Relaxed structures from a DFT study of SiH3 adsorbed on Ni-terminated δ-Ni2Si(100) (axes b < a < c) precovered with 1.9 (EtCp) per nm²

They can include metastable forms and reference structures, such as a clean host or a free molecule. Learned potentials proposed many of the starting structures, and made any amorphous part.

A slab (C21H30Ni72Si37), relaxed in rev-vdW-DF2 with the first 48 atoms held:
160
Lattice="13.1821 0 0 -5.6624 11.904 0 0 0 25" pbc="T T F"
Ni -0.02 1.707 6
Ni 10.021 3.691 6
Ni 6.881 5.675 6
Ni 3.74 7.659 6
Ni 0.599 9.643 6
Ni -2.542 11.627 6
Ni 4.464 1.849 6.646
Ni 1.323 3.833 6.646
Ni -1.818 5.817 6.646
Ni 8.223 7.801 6.646
Ni 5.083 9.785 6.646
Ni 1.942 11.769 6.646
Si 8.826 1.8 6.872
Si 5.686 3.784 6.872
Si 2.545 5.768 6.872
Si -0.596 7.752 6.872
Si -3.737 9.736 6.872
Si 6.305 11.72 6.872
Si 2.235 1.8 7.232
Si -0.905 3.784 7.232
Si 9.136 5.768 7.232
Si 5.995 7.752 7.232
Si 2.854 9.736 7.232
Si -0.286 11.72 7.232
Ni 11.055 1.849 7.459
Ni 7.914 3.833 7.459
Ni 4.773 5.817 7.459
Ni 1.632 7.801 7.459
Ni -1.508 9.785 7.459
Ni -4.649 11.769 7.459
Ni 6.571 1.707 8.104
Ni 3.43 3.691 8.104
Ni 0.289 5.675 8.104
Ni -2.851 7.659 8.104
Ni 7.19 9.643 8.104
Ni 4.049 11.627 8.104
Ni 3.47 0.277 8.508
Ni 0.33 2.261 8.508
Ni 10.371 4.245 8.508
Ni 7.23 6.229 8.508
Ni 4.09 8.213 8.508
Ni 0.949 10.197 8.508
Ni 12.169 0.135 9.154
Ni 9.028 2.119 9.154
Ni 5.887 4.103 9.154
Ni 2.747 6.087 9.154
Ni -0.394 8.071 9.154
Ni -3.535 10.055 9.154
Si 8.421 8.113 9.249
Si 7.811 0.185 9.338
Si 4.664 2.158 9.313
Si 1.519 4.154 9.326
Si -1.601 6.136 9.336
Si 5.275 10.119 9.341
Si 11.255 2.174 9.69
Si 1.834 8.118 9.719
Si 1.168 0.16 9.79
Si 8.119 4.112 9.785
Si 4.943 6.117 9.777
Si -1.309 10.052 9.79
Ni 5.559 0.097 9.917
Ni 2.414 2.083 9.904
Ni -0.706 4.099 9.95
Ni 9.333 6.054 9.864
Ni 6.171 8.053 9.861
Ni 3.056 10.059 9.957
Ni 6.895 2.216 10.549
Ni 3.751 4.192 10.538
Ni 0.661 6.278 10.636
Ni -2.515 8.143 10.565
Ni 7.489 10.144 10.563
Ni 10.116 0.357 10.677
Ni 6.913 5.734 11.04
Ni -2.547 11.622 11.034
Ni -0.143 1.731 11.099
Ni 10.106 3.615 11.101
Ni 3.688 7.719 11.067
Ni 0.675 9.572 11.098
Ni 8.21 7.764 11.441
Ni 4.405 1.762 11.549
Ni 1.299 3.809 11.561
Ni -1.826 5.802 11.574
Ni 5.082 9.777 11.582
Ni 1.952 11.751 11.576
Si 5.66 3.75 11.952
Si -3.774 9.666 12.008
Si 8.811 1.746 12.12
Si 2.495 5.703 12.069
Si 6.243 11.674 12.145
Si 2.143 1.781 12.2
Ni 7.906 3.81 12.213
Si 9.147 5.734 12.153
Ni 4.746 5.808 12.206
Si -0.628 7.673 12.179
Si 5.977 7.751 12.152
Ni -1.517 9.736 12.233
Si -0.259 11.636 12.214
Ni -4.689 11.735 12.226
Si -0.904 3.787 12.279
Si 2.868 9.738 12.292
Ni 1.662 7.779 12.635
Ni 11.081 1.899 12.815
Ni 6.506 1.689 12.928
Ni 3.438 3.63 12.917
Ni 0.262 5.673 13.045
Ni -2.959 7.677 12.984
Ni 7.265 9.554 12.981
Ni 4.051 11.625 13.067
Si 4.506 1.936 13.937
H 7.14 5.63 14.291
H 0.321 0.663 14.428
H 6.067 2.07 14.475
H 3.944 3.418 14.462
H 0.694 10.3 14.547
C 1.802 7.482 14.693
C -3.403 8.851 14.677
C 8.533 9.658 14.68
H 0.38 3.145 14.81
C 1.356 6.082 14.777
H 2.857 7.743 14.834
H 3.883 0.965 14.888
C 11.465 1.2 14.863
C 10.643 2.376 14.897
H 2.045 5.241 14.852
C 9.396 7.489 14.914
C 7.445 8.756 14.926
C 10.551 0.049 14.95
C 9.284 1.98 15.026
H 11.004 3.395 15.031
C 7.968 7.428 15.036
H -2.454 9.294 14.973
H -4.628 10.699 14.996
C 9.217 0.556 15.063
H 8.435 2.657 15.096
H 5.168 6.964 15.08
C -0.268 1.114 15.257
C 0.018 6.094 15.252
C 7.193 6.182 15.264
H -3.129 6.687 15.259
C 0.743 8.29 15.277
H 6.452 9.038 15.283
H 5.214 10.97 15.292
H 2.667 11.887 15.319
C 0.86 9.764 15.504
C 0.386 2.434 15.65
H -0.538 5.22 15.588
C -0.323 7.456 15.576
C 5.772 6.377 15.79
H 1.91 9.977 15.777
H 1.438 2.27 15.928
H 5.271 5.406 15.914
H 7.771 5.512 15.926
H -1.268 7.767 16.015
H 12.988 0.399 16.098
H -1.129 10.239 16.282
H -0.124 2.897 16.508
C -0.072 10.34 16.568
H 0.122 11.414 16.71
H 5.768 6.896 16.761
H 0.063 9.834 17.535

A slab (C21H30Ni72Si37), relaxed in rev-vdW-DF2 with the first 48 atoms held:
160
Lattice="13.1821 0 0 -5.6624 11.904 0 0 0 25" pbc="T T F"
Ni -0.02 1.707 6
Ni 10.021 3.691 6
Ni 6.881 5.675 6
Ni 3.74 7.659 6
Ni 0.599 9.643 6
Ni -2.542 11.627 6
Ni 4.464 1.849 6.646
Ni 1.323 3.833 6.646
Ni -1.818 5.817 6.646
Ni 8.223 7.801 6.646
Ni 5.083 9.785 6.646
Ni 1.942 11.769 6.646
Si 8.826 1.8 6.872
Si 5.686 3.784 6.872
Si 2.545 5.768 6.872
Si -0.596 7.752 6.872
Si -3.737 9.736 6.872
Si 6.305 11.72 6.872
Si 2.235 1.8 7.232
Si -0.905 3.784 7.232
Si 9.136 5.768 7.232
Si 5.995 7.752 7.232
Si 2.854 9.736 7.232
Si -0.286 11.72 7.232
Ni 11.055 1.849 7.459
Ni 7.914 3.833 7.459
Ni 4.773 5.817 7.459
Ni 1.632 7.801 7.459
Ni -1.508 9.785 7.459
Ni -4.649 11.769 7.459
Ni 6.571 1.707 8.104
Ni 3.43 3.691 8.104
Ni 0.289 5.675 8.104
Ni -2.851 7.659 8.104
Ni 7.19 9.643 8.104
Ni 4.049 11.627 8.104
Ni 3.47 0.277 8.508
Ni 0.33 2.261 8.508
Ni 10.371 4.245 8.508
Ni 7.23 6.229 8.508
Ni 4.09 8.213 8.508
Ni 0.949 10.197 8.508
Ni 12.169 0.135 9.154
Ni 9.028 2.119 9.154
Ni 5.887 4.103 9.154
Ni 2.747 6.087 9.154
Ni -0.394 8.071 9.154
Ni -3.535 10.055 9.154
Si 1.515 4.138 9.222
Si 7.803 0.181 9.326
Si 4.676 2.163 9.336
Si -1.624 6.142 9.333
Si 8.424 8.117 9.321
Si 5.277 10.093 9.293
Si 1.211 0.164 9.761
Si 11.241 2.156 9.761
Si 8.1 4.12 9.766
Si 4.968 6.107 9.763
Si 1.81 8.103 9.763
Si -1.328 10.076 9.767
Ni 5.57 0.118 9.896
Ni 2.439 2.095 9.864
Ni -0.727 4.094 9.868
Ni 9.326 6.072 9.888
Ni 6.186 8.046 9.914
Ni 3.038 10.035 9.917
Ni 10.043 0.256 10.55
Ni 7.528 10.168 10.546
Ni 6.905 2.239 10.64
Ni 3.777 4.187 10.567
Ni 0.589 6.202 10.567
Ni -2.518 8.188 10.637
Ni 0.033 1.791 11.03
Ni 3.758 7.689 11.026
Ni 10.058 3.774 11.075
Ni 6.931 5.712 11.071
Ni 0.615 9.713 11.073
Ni -2.479 11.698 11.074
Ni 1.324 3.834 11.418
Ni 5.057 9.744 11.531
Ni 4.505 1.872 11.609
Ni -1.815 5.867 11.603
Ni 8.263 7.813 11.582
Ni 1.937 11.82 11.59
Si 2.533 5.751 11.916
Si 6.307 11.723 11.921
Si 8.855 1.771 11.997
Si 5.644 3.773 12.027
Si -0.585 7.713 12.021
Si -3.774 9.74 12.001
Si 2.256 1.847 12.159
Ni 11.087 1.87 12.246
Si -0.873 3.828 12.169
Si 9.124 5.751 12.158
Si 6.026 7.725 12.211
Si 2.818 9.759 12.218
Si -0.293 11.706 12.176
Ni -4.642 11.8 12.233
Ni 7.901 3.8 12.304
Ni 4.769 5.821 12.26
Ni 1.638 7.802 12.259
Ni -1.531 9.759 12.293
Ni 7.145 9.68 12.925
Ni 4.107 11.602 12.932
Ni 3.303 3.804 12.995
Ni 0.447 5.609 12.994
Ni 6.55 1.625 13.262
Ni -2.94 7.604 13.251
Si 5.156 9.895 13.93
H -0.087 2.068 14.364
H 6.72 10.082 14.459
H 1.24 10.406 14.549
H 4.662 11.389 14.463
C 2.965 5.05 14.688
C 1.702 5.83 14.69
H 7.692 5.764 14.651
C 7.446 2.725 14.924
H 8.122 3.578 14.899
H 4.554 8.931 14.903
H -1.805 9.779 14.941
H 8.862 0.995 15.044
C 7.837 1.355 15.039
C 6.018 2.775 14.989
C 2.615 3.685 14.965
H 5.418 3.68 14.961
C 0.639 4.903 14.958
H 3.91 5.523 14.965
H 1.702 6.885 14.975
H -0.616 7.353 14.951
C -1.687 7.53 14.983
C -2.312 8.817 14.956
H 1.956 0.839 15.106
C 5.54 1.438 15.118
C 1.195 3.589 15.091
H -2.567 5.465 15.105
C -2.713 6.543 15.064
C 9.194 7.216 15.129
C -3.721 8.614 15.058
H 8.707 9.397 15.077
C 6.669 0.547 15.172
H 4.5 1.126 15.203
H 7.071 7.324 15.173
C 0.404 2.353 15.327
H 3.295 2.917 15.334
H -0.35 5.155 15.343
C 7.861 6.583 15.375
C 0.963 10.979 15.453
H -0.077 10.701 15.69
C 1.195 1.15 15.841
H 0.526 0.29 15.994
H -0.437 2.585 16.005
H 2.934 10.781 16.371
C 1.882 10.563 16.607
H 1.699 1.372 16.794
C 7.728 6.046 16.806
H 1.799 9.482 16.792
H 8.49 5.28 17.019
H 6.739 5.587 16.957
H 7.848 6.853 17.544
H 1.624 11.092 17.536

A slab (C21H30Ni72Si37), relaxed in rev-vdW-DF2 with the first 48 atoms held:
160
Lattice="13.1821 0 0 -5.6624 11.904 0 0 0 25" pbc="T T F"
Ni -0.02 1.707 6
Ni 10.021 3.691 6
Ni 6.881 5.675 6
Ni 3.74 7.659 6
Ni 0.599 9.643 6
Ni -2.542 11.627 6
Ni 4.464 1.849 6.646
Ni 1.323 3.833 6.646
Ni -1.818 5.817 6.646
Ni 8.223 7.801 6.646
Ni 5.083 9.785 6.646
Ni 1.942 11.769 6.646
Si 8.826 1.8 6.872
Si 5.686 3.784 6.872
Si 2.545 5.768 6.872
Si -0.596 7.752 6.872
Si -3.737 9.736 6.872
Si 6.305 11.72 6.872
Si 2.235 1.8 7.232
Si -0.905 3.784 7.232
Si 9.136 5.768 7.232
Si 5.995 7.752 7.232
Si 2.854 9.736 7.232
Si -0.286 11.72 7.232
Ni 11.055 1.849 7.459
Ni 7.914 3.833 7.459
Ni 4.773 5.817 7.459
Ni 1.632 7.801 7.459
Ni -1.508 9.785 7.459
Ni -4.649 11.769 7.459
Ni 6.571 1.707 8.104
Ni 3.43 3.691 8.104
Ni 0.289 5.675 8.104
Ni -2.851 7.659 8.104
Ni 7.19 9.643 8.104
Ni 4.049 11.627 8.104
Ni 3.47 0.277 8.508
Ni 0.33 2.261 8.508
Ni 10.371 4.245 8.508
Ni 7.23 6.229 8.508
Ni 4.09 8.213 8.508
Ni 0.949 10.197 8.508
Ni 12.169 0.135 9.154
Ni 9.028 2.119 9.154
Ni 5.887 4.103 9.154
Ni 2.747 6.087 9.154
Ni -0.394 8.071 9.154
Ni -3.535 10.055 9.154
Si 7.81 0.184 9.342
Si 4.664 2.16 9.336
Si 1.524 4.156 9.329
Si -1.607 6.124 9.321
Si 8.412 8.105 9.254
Si 5.266 10.105 9.318
Si 1.203 0.186 9.728
Si 11.265 2.157 9.74
Si 1.819 8.12 9.736
Si -1.3 10.079 9.743
Si 8.114 4.114 9.781
Si 4.944 6.122 9.776
Ni 5.564 0.101 9.937
Ni 2.42 2.099 9.932
Ni -0.702 4.091 9.943
Ni 9.325 6.067 9.871
Ni 6.179 8.055 9.901
Ni 3.039 10.042 9.954
Ni 6.902 2.204 10.544
Ni 7.481 10.23 10.55
Ni 10.072 0.314 10.595
Ni 3.75 4.212 10.551
Ni 0.655 6.275 10.645
Ni -2.462 8.163 10.567
Ni 6.909 5.726 11.033
Ni -2.538 11.615 11.006
Ni -0.043 1.633 11.129
Ni 10.097 3.648 11.083
Ni 3.675 7.694 11.074
Ni 0.551 9.557 11.148
Ni 8.204 7.785 11.481
Ni 4.404 1.755 11.585
Ni 1.293 3.832 11.567
Ni -1.852 5.81 11.561
Ni 5.075 9.762 11.556
Ni 1.93 11.719 11.577
Si -3.759 9.71 11.682
Si 5.671 3.754 11.924
Si 8.799 1.7 12.136
Si 2.507 5.715 12.084
Si 9.101 5.719 12.146
Si -0.65 7.7 12.11
Si 6.28 11.654 12.069
Si 2.142 1.782 12.225
Ni 7.911 3.784 12.212
Ni 4.762 5.803 12.238
Si 5.966 7.745 12.212
Si -0.28 11.614 12.239
Si -0.916 3.764 12.258
Si 2.862 9.711 12.282
Ni -1.631 9.754 12.522
Ni -4.587 11.663 12.528
Ni 11.056 1.821 12.622
Ni 1.638 7.765 12.642
Ni 6.53 1.678 12.92
Ni 3.425 3.639 12.935
Ni 7.241 9.564 12.918
Ni 0.246 5.642 13.041
Ni -2.995 7.661 12.958
Ni 4.075 11.59 12.99
Si 4.562 1.986 13.956
H 6.13 2.131 14.442
H 4.044 3.474 14.449
H 4.505 6.411 14.442
C -2.856 9.79 14.42
C -3.747 10.962 14.39
H -2.617 6.69 14.467
C 8.09 10.501 14.644
H 2.281 0.035 14.702
C 11.051 1.429 14.681
C 0.297 6.967 14.743
C 1.642 7.543 14.737
C -3.687 8.624 14.664
C 8.11 9.065 14.74
H 12.14 1.434 14.798
H -0.593 7.587 14.805
H -1.843 9.873 14.836
C 10.233 0.224 14.927
H 4.004 1.07 14.997
C 10.227 2.546 15.041
H 10.536 3.59 14.985
H 1.8 8.6 14.968
H 1.444 11.572 15.023
C 0.39 5.599 15.135
H 8.144 6.16 15.075
H 4.274 8.776 15.103
H 7.305 11.137 15.053
C 2.528 6.502 15.236
C -3.195 7.318 15.239
H 7.334 8.473 15.222
H 5 11.16 15.21
C 8.962 0.663 15.412
C 8.971 2.081 15.448
C 1.78 5.349 15.437
C 3.999 6.636 15.421
H -0.442 4.981 15.475
H 8.127 2.713 15.718
H 2.178 4.39 15.766
C 8.908 6.413 15.827
C 2.179 11.666 15.845
C 4.447 8.021 15.887
H -2.407 7.53 15.984
H 2.585 10.652 16.003
H 4.354 5.852 16.11
H 5.52 8.025 16.125
H 9.35 5.472 16.186
H 8.412 6.901 16.679
H 3.902 8.331 16.793
H 6.633 1.218 16.935
C 7.115 0.244 17.103
H 0.666 11.434 17.393
H 7.809 0.354 17.949

A slab (C21H30Ni72Si37), relaxed in rev-vdW-DF2 with the first 48 atoms held:
160
Lattice="13.1821 0 0 -5.6624 11.904 0 0 0 25" pbc="T T F"
Ni -0.02 1.707 6
Ni 10.021 3.691 6
Ni 6.881 5.675 6
Ni 3.74 7.659 6
Ni 0.599 9.643 6
Ni -2.542 11.627 6
Ni 4.464 1.849 6.646
Ni 1.323 3.833 6.646
Ni -1.818 5.817 6.646
Ni 8.223 7.801 6.646
Ni 5.083 9.785 6.646
Ni 1.942 11.769 6.646
Si 8.826 1.8 6.872
Si 5.686 3.784 6.872
Si 2.545 5.768 6.872
Si -0.596 7.752 6.872
Si -3.737 9.736 6.872
Si 6.305 11.72 6.872
Si 2.235 1.8 7.232
Si -0.905 3.784 7.232
Si 9.136 5.768 7.232
Si 5.995 7.752 7.232
Si 2.854 9.736 7.232
Si -0.286 11.72 7.232
Ni 11.055 1.849 7.459
Ni 7.914 3.833 7.459
Ni 4.773 5.817 7.459
Ni 1.632 7.801 7.459
Ni -1.508 9.785 7.459
Ni -4.649 11.769 7.459
Ni 6.571 1.707 8.104
Ni 3.43 3.691 8.104
Ni 0.289 5.675 8.104
Ni -2.851 7.659 8.104
Ni 7.19 9.643 8.104
Ni 4.049 11.627 8.104
Ni 3.47 0.277 8.508
Ni 0.33 2.261 8.508
Ni 10.371 4.245 8.508
Ni 7.23 6.229 8.508
Ni 4.09 8.213 8.508
Ni 0.949 10.197 8.508
Ni 12.169 0.135 9.154
Ni 9.028 2.119 9.154
Ni 5.887 4.103 9.154
Ni 2.747 6.087 9.154
Ni -0.394 8.071 9.154
Ni -3.535 10.055 9.154
Si 4.658 2.154 9.241
Si 8.416 8.108 9.24
Si 7.815 0.178 9.322
Si 5.275 10.11 9.322
Si 1.518 4.157 9.355
Si -1.61 6.133 9.355
Si 1.191 0.169 9.772
Si 11.244 2.147 9.758
Si 8.114 4.125 9.771
Si 4.951 6.112 9.771
Si 1.813 8.089 9.775
Si -1.32 10.072 9.772
Ni 5.573 0.101 9.875
Ni 2.417 2.102 9.889
Ni -0.713 4.089 9.904
Ni 9.331 6.063 9.887
Ni 6.168 8.053 9.872
Ni 3.045 10.038 9.923
Ni 6.921 2.209 10.544
Ni 7.493 10.175 10.547
Ni 10.065 0.28 10.592
Ni 3.73 4.212 10.573
Ni 0.608 6.184 10.64
Ni -2.507 8.155 10.575
Ni 6.923 5.732 11.05
Ni -0.006 1.782 11.058
Ni 10.083 3.736 11.058
Ni 3.776 7.72 11.065
Ni 0.636 9.703 11.066
Ni -2.509 11.686 11.052
Ni 4.473 1.825 11.441
Ni 8.196 7.801 11.438
Ni 1.33 3.861 11.63
Ni -1.795 5.833 11.627
Ni 5.093 9.795 11.57
Ni 1.946 11.782 11.569
Si 5.682 3.739 11.925
Si -3.775 9.713 11.929
Si 8.789 1.748 12.121
Si 2.56 5.721 12.056
Si -0.649 7.741 12.069
Si 6.275 11.661 12.129
Si 2.266 1.816 12.198
Si -0.917 3.761 12.185
Ni 7.93 3.836 12.226
Ni 4.793 5.808 12.244
Si 9.138 5.803 12.195
Ni 1.616 7.782 12.214
Si 6.006 7.776 12.18
Si 2.867 9.753 12.24
Si -0.269 11.74 12.184
Ni -4.654 11.784 12.228
Ni -1.523 9.8 12.255
Ni 11.053 1.845 12.399
Ni 6.517 1.782 12.967
Ni 3.607 3.604 13.008
Ni -3.008 7.777 13.004
Ni 7.281 9.625 12.974
Ni 4.047 11.626 13.017
Ni 0.277 5.635 13.275
Si 10.631 1.196 14.529
C 6.233 3.149 14.6
C 4.917 3.847 14.642
H 6.923 6.022 14.566
H 3.601 7.427 14.612
C -3.362 9.069 14.642
C -4.571 9.937 14.621
H 4.076 11.688 14.639
H -2.108 11.76 14.565
H 7.167 3.677 14.791
H 1.412 8.734 14.787
H -4.509 11.004 14.841
H -1.865 4.802 14.943
H 4.856 4.897 14.937
H -2.389 9.477 14.913
C 6.004 1.782 14.968
C 3.939 2.85 14.98
H 0.432 3.354 14.964
C 0.361 4.439 15.002
C -0.856 5.206 14.991
C 9.376 7.745 14.974
C 7.494 9.107 14.974
C 1.448 5.358 15.118
C -0.493 6.582 15.085
H -1.17 7.43 15.12
C 7.956 7.77 15.149
C 4.602 1.593 15.155
H 2.501 5.102 15.169
C 0.931 6.686 15.187
H 6.773 1.088 15.313
H 6.52 9.463 15.322
H 11.805 0.823 15.395
H 9.78 2.1 15.383
H 2.943 3.033 15.385
H -3.185 6.942 15.371
C 3.936 0.313 15.509
C 7.107 6.602 15.499
C 1.683 7.946 15.513
C 3.201 7.788 15.573
H -0.011 10.868 15.554
H 6.118 6.961 15.829
H 3.678 8.755 15.787
H 3.036 0.525 16.113
H 8.64 5.196 16.188
C -0.813 11.219 16.224
H 3.497 7.079 16.363
H 1.31 8.306 16.491
C 7.722 5.679 16.558
H -1.378 10.339 16.564
H 7.019 4.881 16.837
H -0.343 11.676 17.108
H 7.979 6.242 17.468
